Relaxed structures from a DFT study of these cases:
- tris(acetylacetonato)ruthenium adsorbed on a full inhibitor layer of acetic acid (bound by AcOH + OH* → C2H3O2* + H2O; 3.4 per nm²) on amorphous SiO2 with 4.1 OH per nm²
- the reaction [C2H3O2]* + Ru(acac)3 → acac* + [C2H3O2]Ru(acac)2 (Ru(acac)3 = tris(acetylacetonato)ruthenium) at a full inhibitor layer of acetic acid (bound by AcOH + OH* → C2H3O2* + H2O; 3.4 per nm²) on amorphous SiO2 with 4.1 OH per nm²
- the reaction O-H* + Ru(acac)3 → O-Ru(acac)2* + Hacac (Ru(acac)3 = tris(acetylacetonato)ruthenium) at a full inhibitor layer of acetic acid (bound by AcOH + OH* → C2H3O2* + H2O; 3.4 per nm²) on amorphous SiO2 with 4.1 OH per nm²
- tris(acetylacetonato)ruthenium adsorbed on a full inhibitor layer of acetic acid (bound by AcOH + OH* → C2H3O2* + H2O; 3.4 per nm²), less one molecule per cell, on amorphous SiO2 with 4.1 OH per nm²
- the reaction O-H* + Ru(acac)3 → O-Ru(acac)2* + Hacac (Ru(acac)3 = tris(acetylacetonato)ruthenium) at a full inhibitor layer of acetic acid (bound by AcOH + OH* → C2H3O2* + H2O; 3.4 per nm²), less one molecule per cell, on amorphous SiO2 with 4.1 OH per nm²
- the reaction [C2H3O2]* + Ru(acac)3 → acac* + [C2H3O2]Ru(acac)2 (Ru(acac)3 = tris(acetylacetonato)ruthenium) at a full inhibitor layer of acetic acid (bound by AcOH + OH* → C2H3O2* + H2O; 3.4 per nm²), less one molecule per cell, on amorphous SiO2 with 4.1 OH per nm²

They can include metastable forms and reference structures, such as a clean host or a free molecule. Learned potentials proposed many of the starting structures, and made any amorphous part.

A slab (C25H43O71RuSi29, net moment 1 μB), relaxed in r2SCAN+rVV10 with the first 34 atoms held:
169
Lattice="12.0481 0 0 -0.1842 12.0409 0 0 0 30" pbc="T T F"
H 6.495 8.504 6
H 1.397 2.37 6.221
H 5.891 4.253 6.189
H 11.44 11.547 6.236
O 0.269 11.591 6.618
O 0.771 2.226 6.933
O 8.161 3.645 7.092
H 10.633 4.226 7.212
Si 6.606 3.958 7.436
Si 6.571 8.685 7.449
Si 0.771 0.764 7.654
O 7.192 10.182 7.744
H 2.94 4.14 7.884
Si 9.444 3.98 8.027
O 5.941 2.668 8.148
O 7.549 7.546 8.092
O 5.076 8.57 8.086
O 2.237 0.405 8.21
O 6.488 5.182 8.481
O 9.145 0.083 8.704
O 11.695 0.874 8.784
O 9.067 5.368 8.81
O 3.884 10.753 8.875
O 9.703 2.679 8.951
Si 7.654 6.183 8.968
Si 7.948 10.878 9.001
Si 3.326 0.06 9.346
Si 10.2 1.178 9.301
Si 4.285 9.267 9.312
O 8.806 9.659 9.647
O 2.968 8.441 9.835
O 6.863 11.426 10.101
O 5.329 9.28 10.562
O 2.308 11.819 10.685
Si 3.007 4.301 9.329
O 3.02 5.896 9.463
O 4.474 1.162 9.662
Si 5.357 2.518 9.661
O 4.373 3.744 9.99
O 1.793 3.598 10.145
O 7.304 6.47 10.512
Si 2.847 7.022 10.58
O 6.534 2.646 10.785
O 10.331 1.101 10.91
Si 9.211 9.478 11.207
O 1.408 6.764 11.285
O 10.702 10.003 11.445
O 11.738 3.269 11.576
O 4.134 7.037 11.585
Si 1.31 3.319 11.669
O 9.021 7.968 11.73
Si 7.109 11.475 11.714
O 9.042 3.164 11.796
Si 10.459 2.359 11.937
Si 7.679 7.085 11.948
Si 4.978 8.4 11.923
Si 7.591 2.457 11.995
Si 2.004 0.298 12.13
O 7.898 0.875 12.08
O 8.207 10.376 12.087
O 1.98 1.931 12.216
O 0.307 11.842 12.287
O 6.419 7.956 12.52
O 1.72 4.575 12.637
Si 11.434 10.619 12.743
Si 1.194 6.118 12.772
O 5.888 11.24 12.756
O 4.005 9.247 12.894
O 8.002 5.915 12.996
O 2.76 11.605 13.226
O 0.258 9.389 13.304
O 10.755 1.81 13.432
O 11.722 6.112 13.374
O 7.053 2.836 13.488
O 1.938 7.253 13.677
O 10.344 11.227 13.804
H 5.17 5.726 13.999
Si 3.353 10.284 13.958
Si 1.138 8.508 14.334
Si 10.244 0.659 14.427
Si 5.91 11.331 14.398
Si 8.515 5.695 14.511
H 4.531 2.944 14.559
O 9.191 4.244 14.632
O 6.167 0.826 14.843
O 8.72 1.025 14.794
H 3.414 1.594 14.842
Si 7.357 1.904 14.793
H 4.231 7.015 14.82
H 2.852 3.296 14.874
C 4.96 6.218 14.95
Si 11.245 6.558 14.877
O 9.656 6.825 14.873
O 2.272 9.506 14.891
O 7.203 10.446 14.916
O 4.526 10.747 14.958
C 3.661 2.612 15.132
O 0.961 0.085 15.269
O 1.591 5.154 15.449
O 0.043 7.869 15.365
H 9.394 3.937 15.549
O 7.252 5.848 15.521
H 4.542 5.463 15.624
C 6.203 6.742 15.568
H 0.715 2.627 15.832
H 9.594 10.013 15.82
O 10.95 0.668 15.93
C 0.618 4.684 15.99
O 11.474 5.326 15.969
O 6.331 7.798 16.124
C 0.162 0.236 16.161
O 7.288 2.721 16.206
C 7.55 10.449 16.231
H 8.614 8.637 16.275
C 8.802 9.688 16.494
C 3.948 2.725 16.596
C 0.573 3.348 16.641
H 3.881 0.633 16.897
O 4.135 3.927 17.009
O 9.289 3.228 17.065
H 11.673 3.162 17.134
H 3.728 8.511 17.059
O 6.89 11.035 17.056
C 8.202 2.704 17.204
H 1.416 3.235 17.322
C 4.012 1.586 17.394
H 9.092 9.808 17.534
C 0.24 12.025 17.609
H 2.07 8.806 17.654
H 1.293 11.808 17.761
H 8.011 6.878 17.862
C 3.052 8.41 17.908
H 11.676 11.18 17.935
H 0.12 0.848 18.2
H 7.459 0.989 18.179
H 8.8 5.354 18.244
O 4.114 6.373 18.33
C 2.989 6.977 18.344
C 7.756 2.01 18.433
O 6.311 4.861 18.58
C 4.393 1.551 18.747
C 8.249 6.189 18.678
H 0.906 7.07 18.713
H 3.476 9.009 18.72
H 4.861 11.543 18.731
H 6.876 2.518 18.828
C 1.771 6.42 18.755
Ru 4.344 4.489 18.913
H 11.449 5.074 18.914
H 8.555 2.012 19.17
C 1.539 5.116 19.203
O 2.405 4.176 19.282
C 6.954 5.717 19.268
C 4.563 0.212 19.405
H 8.867 6.705 19.41
O 4.648 2.563 19.474
C 0.147 4.744 19.639
H 3.397 11.851 19.673
H 0.075 3.667 19.773
H 5.145 0.319 20.319
C 6.55 6.227 20.515
H 11.964 5.228 20.592
O 4.461 5.119 20.798
H 7.234 6.908 21.001
C 5.401 5.883 21.22
C 5.184 6.411 22.607
H 4.258 6.989 22.629
H 6.008 7.035 22.945
H 5.056 5.574 23.295

A slab (C25H43O71RuSi29, net moment 1 μB), relaxed in r2SCAN+rVV10 with the first 34 atoms held:
169
Lattice="12.0481 0 0 -0.1842 12.0409 0 0 0 30" pbc="T T F"
H 6.495 8.504 6
H 1.397 2.37 6.221
H 5.891 4.253 6.189
H 11.44 11.547 6.236
O 0.269 11.591 6.618
O 0.771 2.226 6.933
O 8.161 3.645 7.092
H 10.633 4.226 7.212
Si 6.606 3.958 7.436
Si 6.571 8.685 7.449
Si 0.771 0.764 7.654
O 7.192 10.182 7.744
H 2.94 4.14 7.884
Si 9.444 3.98 8.027
O 5.941 2.668 8.148
O 7.549 7.546 8.092
O 5.076 8.57 8.086
O 2.237 0.405 8.21
O 6.488 5.182 8.481
O 9.145 0.083 8.704
O 11.695 0.874 8.784
O 9.067 5.368 8.81
O 3.884 10.753 8.875
O 9.703 2.679 8.951
Si 7.654 6.183 8.968
Si 7.948 10.878 9.001
Si 3.326 0.06 9.346
Si 10.2 1.178 9.301
Si 4.285 9.267 9.312
O 8.806 9.659 9.647
O 2.968 8.441 9.835
O 6.863 11.426 10.101
O 5.329 9.28 10.562
O 2.308 11.819 10.685
Si 3.008 4.298 9.33
O 3.014 5.894 9.464
O 4.474 1.163 9.661
Si 5.357 2.518 9.658
O 4.376 3.747 9.99
O 1.799 3.591 10.147
O 7.305 6.461 10.519
Si 2.852 7.021 10.58
O 6.546 2.647 10.766
O 10.339 1.105 10.909
Si 9.206 9.469 11.21
O 1.422 6.769 11.305
O 10.7 9.982 11.458
O 11.748 3.281 11.576
O 4.141 7.036 11.582
Si 1.321 3.31 11.674
O 9.005 7.96 11.74
Si 7.112 11.478 11.712
O 9.05 3.169 11.785
Si 10.47 2.367 11.935
Si 4.968 8.41 11.921
Si 7.597 2.461 11.978
Si 7.657 7.085 11.959
Si 2.01 0.289 12.137
O 7.897 0.878 12.076
O 8.21 10.378 12.088
O 1.981 1.92 12.213
O 0.321 11.81 12.306
O 6.408 7.975 12.521
O 1.762 4.561 12.639
O 5.89 11.23 12.748
Si 1.228 6.097 12.781
Si 11.425 10.605 12.758
O 3.988 9.24 12.895
O 7.927 5.93 13.046
O 2.78 11.604 13.224
O 0.237 9.364 13.335
O 10.767 1.823 13.424
O 11.763 6.066 13.387
O 7.039 2.855 13.456
O 1.965 7.217 13.715
O 10.341 11.244 13.808
Si 3.357 10.287 13.967
H 5.538 4.985 14.172
Si 1.151 8.487 14.343
Si 10.25 0.688 14.439
H 5.171 6.689 14.364
Si 5.91 11.343 14.388
Si 8.537 5.733 14.527
O 9.17 4.259 14.615
O 6.162 0.841 14.804
O 8.726 1.09 14.775
Si 7.344 1.927 14.767
O 9.696 6.851 14.8
H 3.509 1.432 14.931
C 5.194 5.732 14.891
Si 11.271 6.529 14.875
O 2.267 9.509 14.891
O 7.166 10.43 14.941
O 4.545 10.725 14.956
H 4.427 2.951 15.085
O 1.064 0.347 15.248
H 4.194 5.494 15.246
H 2.69 2.973 15.295
O 0.078 7.827 15.381
C 3.585 2.371 15.468
H 9.383 3.911 15.511
H 9.372 9.337 15.646
O 1.54 5.013 15.683
O 7.452 6.024 15.716
O 10.989 0.637 15.908
C 0.185 0.054 16.014
O 11.403 5.337 16.012
C 6.141 5.853 16.041
O 7.166 2.811 16.134
C 7.716 10.555 16.184
C 0.527 4.708 16.27
H 8.12 8.504 16.538
C 8.669 9.446 16.472
H 11.717 10.136 16.645
C 3.745 2.118 16.935
H 11.76 2.871 16.885
O 7.445 11.466 16.921
O 9.187 3.154 17.042
H 2.922 8.413 16.96
C 0.074 11.059 17.078
C 8.007 2.916 17.196
O 5.827 5.865 17.201
O 3.829 0.905 17.295
C 0.367 3.644 17.293
H 3.762 4.203 17.355
H 9.191 9.637 17.405
H 1.105 10.888 17.379
H 1.324 3.218 17.578
C 3.804 3.223 17.811
H 11.495 11.316 17.928
H 3.962 7.425 18.004
C 3.249 8.245 17.988
H 11.891 4.049 18.159
H 6.816 1.788 18.539
C 7.319 2.759 18.496
C 3.832 9.522 18.515
O 3.019 10.517 18.512
H 6.539 3.522 18.558
H 2.36 7.98 18.566
H 11.35 1.349 18.809
H 5.69 8.608 18.926
C 5.155 9.549 18.947
O 1.744 0.867 19.082
Ru 3.67 0.299 19.201
C 3.999 3.179 19.185
H 8.027 2.866 19.313
H 4.261 5.316 19.303
C 5.878 10.683 19.359
O 5.443 11.875 19.36
H 7.906 11.321 19.462
H 7.705 9.553 19.586
C 11.627 1.372 19.862
O 4.09 2.113 19.903
C 7.284 10.519 19.857
C 4.147 4.456 19.958
C 0.945 0.774 20.074
H 11.643 2.42 20.172
H 10.868 0.863 20.455
H 5.011 4.382 20.621
H 3.27 4.594 20.596
H 7.273 10.6 20.948
O 3.356 11.669 21.074
C 1.237 0.203 21.319
C 2.274 11.713 21.75
H 0.426 0.183 22.035
H 2.657 10.076 23.053
C 2.385 11.13 23.129
H 1.459 11.221 23.694
H 3.191 11.63 23.668

A slab (C25H43O71RuSi29, net moment 1 μB), relaxed in r2SCAN+rVV10 with the first 34 atoms held:
169
Lattice="12.0481 0 0 -0.1842 12.0409 0 0 0 30" pbc="T T F"
H 6.495 8.504 6
H 1.397 2.37 6.221
H 5.891 4.253 6.189
H 11.44 11.547 6.236
O 0.269 11.591 6.618
O 0.771 2.226 6.933
O 8.161 3.645 7.092
H 10.633 4.226 7.212
Si 6.606 3.958 7.436
Si 6.571 8.685 7.449
Si 0.771 0.764 7.654
O 7.192 10.182 7.744
H 2.94 4.14 7.884
Si 9.444 3.98 8.027
O 5.941 2.668 8.148
O 7.549 7.546 8.092
O 5.076 8.57 8.086
O 2.237 0.405 8.21
O 6.488 5.182 8.481
O 9.145 0.083 8.704
O 11.695 0.874 8.784
O 9.067 5.368 8.81
O 3.884 10.753 8.875
O 9.703 2.679 8.951
Si 7.654 6.183 8.968
Si 7.948 10.878 9.001
Si 3.326 0.06 9.346
Si 10.2 1.178 9.301
Si 4.285 9.267 9.312
O 8.806 9.659 9.647
O 2.968 8.441 9.835
O 6.863 11.426 10.101
O 5.329 9.28 10.562
O 2.308 11.819 10.685
Si 3.006 4.301 9.329
O 3.014 5.896 9.466
O 4.473 1.163 9.661
Si 5.355 2.519 9.659
O 4.373 3.746 9.989
O 1.795 3.596 10.147
O 7.304 6.47 10.511
Si 2.846 7.023 10.583
O 6.534 2.645 10.78
O 10.333 1.102 10.909
Si 9.21 9.481 11.209
O 1.409 6.766 11.295
O 10.699 10.007 11.458
O 11.738 3.274 11.574
O 4.136 7.037 11.585
Si 1.31 3.318 11.671
O 9.024 7.97 11.728
Si 7.109 11.479 11.713
O 9.042 3.17 11.785
Si 10.459 2.365 11.93
Si 7.685 7.083 11.947
Si 4.981 8.399 11.923
Si 7.593 2.459 11.986
Si 2.003 0.295 12.132
O 7.901 0.878 12.077
O 8.204 10.377 12.088
O 1.976 1.929 12.218
O 0.31 11.833 12.3
O 6.423 7.954 12.517
O 1.725 4.572 12.64
Si 1.196 6.114 12.78
Si 11.43 10.617 12.76
O 5.886 11.248 12.754
O 4.006 9.247 12.892
O 8.024 5.911 12.987
O 2.762 11.607 13.229
O 0.247 9.382 13.325
O 10.748 1.817 13.424
O 11.726 6.098 13.386
O 7.053 2.842 13.477
O 1.939 7.246 13.689
O 10.349 11.234 13.825
H 5.097 5.995 14.019
Si 3.351 10.283 13.957
Si 1.135 8.499 14.347
Si 10.241 0.672 14.427
Si 5.905 11.342 14.396
Si 8.523 5.676 14.505
H 4.611 3.06 14.607
O 9.202 4.225 14.627
O 6.158 0.838 14.838
O 8.716 1.033 14.796
Si 7.352 1.913 14.783
H 3.492 1.715 14.927
H 2.927 3.414 14.893
Si 11.25 6.539 14.891
O 9.659 6.804 14.887
O 2.271 9.505 14.893
O 7.205 10.472 14.918
C 4.98 6.439 15.009
H 4.325 7.306 14.966
O 4.526 10.746 14.956
C 3.737 2.743 15.182
O 0.99 0.178 15.292
O 0.047 7.85 15.378
H 9.401 3.918 15.543
O 1.589 5.145 15.486
O 7.228 5.797 15.482
C 6.3 6.81 15.576
H 4.531 5.676 15.65
H 9.033 9.003 15.785
O 10.957 0.719 15.925
O 11.471 5.311 15.993
C 0.626 4.692 16.059
O 6.584 7.848 16.111
C 0.177 0.325 16.172
H 1.039 2.654 16.19
O 7.273 2.741 16.188
C 7.517 10.45 16.241
C 8.811 9.765 16.526
H 9.6 10.522 16.502
C 4.006 2.915 16.644
C 0.622 3.426 16.839
H 4.28 8.838 16.943
O 4.262 4.119 17.002
H 3.78 0.85 17.052
O 9.277 3.188 17.071
O 6.821 10.996 17.063
C 8.172 2.699 17.198
H 11.672 3.155 17.174
C 3.97 1.816 17.503
H 8.773 9.336 17.525
C 0.425 0.086 17.626
H 1.308 3.522 17.683
H 8.308 6.77 17.704
H 2.769 9.391 17.712
H 1.491 0.102 17.83
C 3.687 8.825 17.857
H -0.162 11.144 17.884
H 11.948 0.823 18.231
H 7.346 1.012 18.15
O 4.454 6.65 18.213
H 9.016 5.26 18.264
C 3.43 7.412 18.282
C 7.684 2.016 18.418
O 6.48 4.947 18.574
C 8.496 6.161 18.593
H 4.299 9.317 18.619
H 11.77 5.274 18.723
C 2.167 7.024 18.743
H 6.825 2.564 18.806
H 1.402 7.79 18.752
C 4.286 1.835 18.869
Ru 4.482 4.78 18.876
H 8.473 1.976 19.165
O 2.507 4.701 19.202
C 1.771 5.749 19.162
C 7.17 5.816 19.2
H 3.523 11.821 19.17
H 9.124 6.722 19.282
H 5.385 0.14 19.543
C 4.364 0.53 19.609
O 4.59 2.866 19.551
C 0.343 5.537 19.585
H -0.077 6.439 20.027
H 0.291 4.717 20.299
C 6.784 6.448 20.397
H 4.122 0.679 20.66
O 4.625 5.498 20.725
H 7.504 7.12 20.842
C 5.609 6.228 21.108
H 4.536 7.51 22.422
C 5.413 6.86 22.454
H 6.279 7.437 22.769
H 5.205 6.083 23.192

A slab (C10H22O65Si29), relaxed in r2SCAN+rVV10 with the first 34 atoms held:
126
Lattice="12.0481 0 0 -0.1842 12.0409 0 0 0 27.5" pbc="T T F"
H 6.495 8.504 6
H 1.397 2.37 6.221
H 5.891 4.253 6.189
H 11.44 11.547 6.235
O 0.269 11.591 6.618
O 0.771 2.226 6.933
O 8.161 3.645 7.092
H 10.633 4.226 7.212
Si 6.606 3.958 7.436
Si 6.571 8.685 7.449
Si 0.771 0.764 7.654
O 7.192 10.182 7.743
H 2.94 4.14 7.884
Si 9.444 3.98 8.027
O 5.941 2.668 8.148
O 7.549 7.546 8.092
O 5.076 8.57 8.086
O 2.237 0.405 8.21
O 6.488 5.182 8.481
O 9.145 0.083 8.704
O 11.695 0.874 8.784
O 9.067 5.368 8.81
O 3.884 10.753 8.875
O 9.703 2.679 8.951
Si 7.654 6.183 8.968
Si 7.948 10.878 9
Si 3.326 0.06 9.347
Si 10.2 1.178 9.301
Si 4.285 9.267 9.312
O 8.806 9.659 9.647
O 2.968 8.441 9.835
O 6.863 11.426 10.101
O 5.329 9.28 10.562
O 2.308 11.819 10.685
Si 3.002 4.296 9.33
O 2.994 5.89 9.477
O 4.472 1.165 9.659
Si 5.353 2.521 9.656
O 4.375 3.751 9.988
O 1.796 3.568 10.133
O 7.308 6.459 10.516
Si 2.841 7.026 10.586
O 6.543 2.649 10.761
O 10.334 1.104 10.908
Si 9.202 9.481 11.214
O 1.406 6.79 11.306
O 10.69 9.999 11.484
O 11.746 3.277 11.572
O 4.133 7.038 11.585
Si 1.319 3.306 11.664
O 9.012 7.969 11.732
Si 7.104 11.487 11.712
O 9.049 3.179 11.766
Si 10.463 2.371 11.924
Si 4.974 8.403 11.927
Si 7.599 2.471 11.967
Si 7.675 7.081 11.951
Si 2 0.284 12.137
O 7.898 0.887 12.078
O 8.195 10.381 12.089
O 1.973 1.917 12.214
O 0.305 11.819 12.3
O 6.413 7.947 12.519
O 1.754 4.572 12.606
O 5.874 11.259 12.742
Si 1.21 6.102 12.777
Si 11.42 10.617 12.784
O 4.006 9.243 12.905
O 7.995 5.918 13.014
O 2.753 11.584 13.226
O 10.735 1.833 13.422
O 7.052 2.882 13.445
O 11.745 6.067 13.389
O 0.229 9.377 13.362
O 1.948 7.221 13.711
H 5.419 5.333 13.766
O 10.337 11.257 13.841
Si 3.354 10.278 13.974
Si 10.222 0.702 14.437
Si 1.146 8.489 14.36
Si 5.883 11.381 14.381
Si 8.527 5.719 14.525
O 9.168 4.25 14.662
H 4.087 6.088 14.691
O 6.118 0.889 14.786
O 8.695 1.086 14.793
Si 7.324 1.949 14.752
C 5.064 5.617 14.76
Si 11.276 6.515 14.89
O 9.695 6.815 14.866
O 2.274 9.499 14.907
O 7.166 10.503 14.925
O 4.522 10.772 14.959
O 0.967 0.283 15.234
H 4.995 4.694 15.341
C 6.047 6.537 15.403
O 0.078 7.814 15.394
O 1.57 4.912 15.493
H 9.367 3.924 15.568
O 7.301 5.975 15.568
H 9.398 9.535 15.715
O 5.827 7.64 15.813
O 10.938 0.755 15.932
O 11.478 5.313 16.017
C 0.172 0.366 16.136
O 7.156 2.808 16.14
C 0.605 4.66 16.172
C 7.586 10.538 16.22
H 8.152 8.528 16.429
C 8.629 9.509 16.488
O 7.139 11.324 17.017
H 11.692 3.027 17.129
O 9.14 3.181 17.115
C 7.973 2.87 17.212
H 1.442 3.03 17.242
C 0.54 3.636 17.254
H 9.055 9.658 17.477
C 0.447 0.035 17.566
H 1.334 11.996 17.73
H 11.842 11.113 17.784
H -0.005 0.771 18.23
H 0.442 4.143 18.216
H 7.014 1.464 18.434
C 7.281 2.524 18.482
H 6.352 3.089 18.559
H 7.927 2.716 19.333

A slab (C25H43O71RuSi29, net moment 1 μB), relaxed in r2SCAN+rVV10 with the first 34 atoms held:
169
Lattice="12.0481 0 0 -0.1842 12.0409 0 0 0 30" pbc="T T F"
H 6.495 8.504 6
H 1.397 2.37 6.221
H 5.891 4.253 6.189
H 11.44 11.547 6.236
O 0.269 11.591 6.618
O 0.771 2.226 6.933
O 8.161 3.645 7.092
H 10.633 4.226 7.212
Si 6.606 3.958 7.436
Si 6.571 8.685 7.449
Si 0.771 0.764 7.654
O 7.192 10.182 7.744
H 2.94 4.14 7.884
Si 9.444 3.98 8.027
O 5.941 2.668 8.148
O 7.549 7.546 8.092
O 5.076 8.57 8.086
O 2.237 0.405 8.21
O 6.488 5.182 8.481
O 9.145 0.083 8.704
O 11.695 0.874 8.784
O 9.067 5.368 8.81
O 3.884 10.753 8.875
O 9.703 2.679 8.951
Si 7.654 6.183 8.968
Si 7.948 10.878 9.001
Si 3.326 0.06 9.346
Si 10.2 1.178 9.301
Si 4.285 9.267 9.312
O 8.806 9.659 9.647
O 2.968 8.441 9.835
O 6.863 11.426 10.101
O 5.329 9.28 10.562
O 2.308 11.819 10.685
Si 3.016 4.303 9.324
O 3.045 5.9 9.434
O 4.474 1.163 9.657
Si 5.358 2.516 9.663
O 4.376 3.744 9.99
O 1.8 3.631 10.158
O 7.346 6.396 10.549
Si 2.856 7.016 10.552
O 6.52 2.643 10.8
O 10.314 1.091 10.91
O 1.393 6.773 11.217
Si 9.178 9.464 11.223
O 11.731 3.263 11.533
O 10.662 9.99 11.509
O 4.115 7.028 11.583
O 9.038 3.191 11.706
Si 1.297 3.317 11.668
O 8.985 7.956 11.748
Si 7.097 11.489 11.702
Si 10.44 2.377 11.9
Si 4.958 8.399 11.915
Si 7.602 2.485 11.993
Si 7.666 7.038 11.999
Si 1.969 0.291 12.125
O 7.862 0.89 12.123
O 8.185 10.386 12.09
O 1.968 1.93 12.2
O 0.267 11.843 12.267
O 6.39 7.938 12.488
O 5.815 11.206 12.647
O 1.663 4.59 12.651
Si 1.135 6.138 12.685
Si 11.377 10.658 12.791
O 3.976 9.227 12.895
O 7.947 5.975 13.193
O 11.658 6.189 13.247
O 2.686 11.558 13.218
O 10.658 1.912 13.426
O 0.189 9.426 13.402
O 7.187 2.956 13.497
O 1.902 7.205 13.662
O 10.317 11.339 13.843
Si 3.322 10.265 13.958
H 5.669 5.582 14.14
Si 1.122 8.488 14.333
Si 5.836 11.367 14.274
Si 10.213 0.781 14.475
O 6.126 0.876 14.59
Si 7.294 1.967 14.793
Si 8.228 6.314 14.792
Si 11.203 6.548 14.783
O 9.692 7.04 14.785
O 7.16 10.512 14.782
O 8.697 1.151 14.91
H 4.169 6.157 14.919
O 2.256 9.476 14.903
O 4.477 10.834 14.914
O 1.026 0.804 15.038
C 5.246 6.052 15.029
H 4.623 3.267 15.08
O 7.165 7.544 15.151
C 5.841 7.399 15.321
O 0.096 7.759 15.367
H 9.252 9.371 15.398
O 11.406 5.173 15.647
O 5.182 8.324 15.728
O 11.014 0.81 15.923
O 8.136 5.185 15.889
H 5.478 5.398 15.874
H 2.064 5.678 15.923
C 0.314 0.725 16.009
H 3.682 2.05 15.981
C 7.595 10.573 16.041
C 4.414 2.854 16.064
O 6.836 2.677 16.174
C 8.858 9.832 16.296
C 0.287 4.601 16.443
H 3.977 3.638 16.689
H 9.588 10.532 16.712
C 5.641 2.327 16.755
O 0.139 3.469 16.817
C 1.471 5.448 16.812
O 6.993 11.211 16.888
H 8.643 9.059 17.037
H 1.151 6.404 17.225
H 11.313 8.783 17.27
C 0.783 0.481 17.404
H 1.864 0.579 17.457
H 2.086 4.906 17.526
H 0.313 11.506 17.692
H 7.887 0.394 17.841
O 5.601 1.669 17.755
O 9.928 6.713 17.759
H 5.429 9.291 17.799
Ru 8.26 5.541 17.927
O 7.302 7.281 17.939
H 0.286 1.175 18.081
O 8.425 1.189 18.072
O 9.227 3.743 18.172
O 6.575 4.515 18.303
C 11.332 8.529 18.326
H 0.252 8.06 18.528
C 6.192 7.463 18.561
C 10.228 7.568 18.661
C 5.795 8.891 18.747
C 5.594 5.063 18.912
H 11.27 9.427 18.94
H 9.258 10.881 18.851
C 9.313 0.97 19.002
H 4.578 3.173 19.041
C 10.081 3.338 18.993
C 5.375 6.44 19.045
H 6.666 9.484 19.028
H 11.114 5.217 19.114
C 10.15 1.977 19.408
H 5.015 8.995 19.5
H 0.009 3.809 19.648
C 4.63 4.121 19.573
C 11.069 4.271 19.642
H 4.479 6.741 19.571
C 9.171 11.652 19.619
H 3.642 4.567 19.683
O 8.271 5.726 19.911
C 9.677 7.636 19.951
H 8.23 11.464 20.144
H 10.895 1.731 20.152
H 9.994 11.557 20.325
C 8.799 6.718 20.521
H 5.012 3.902 20.576
H 10.05 8.423 20.594
H 10.778 4.454 20.68
C 8.419 6.824 21.968
H 7.34 6.981 22.04
H 8.637 5.88 22.471
H 8.938 7.635 22.475
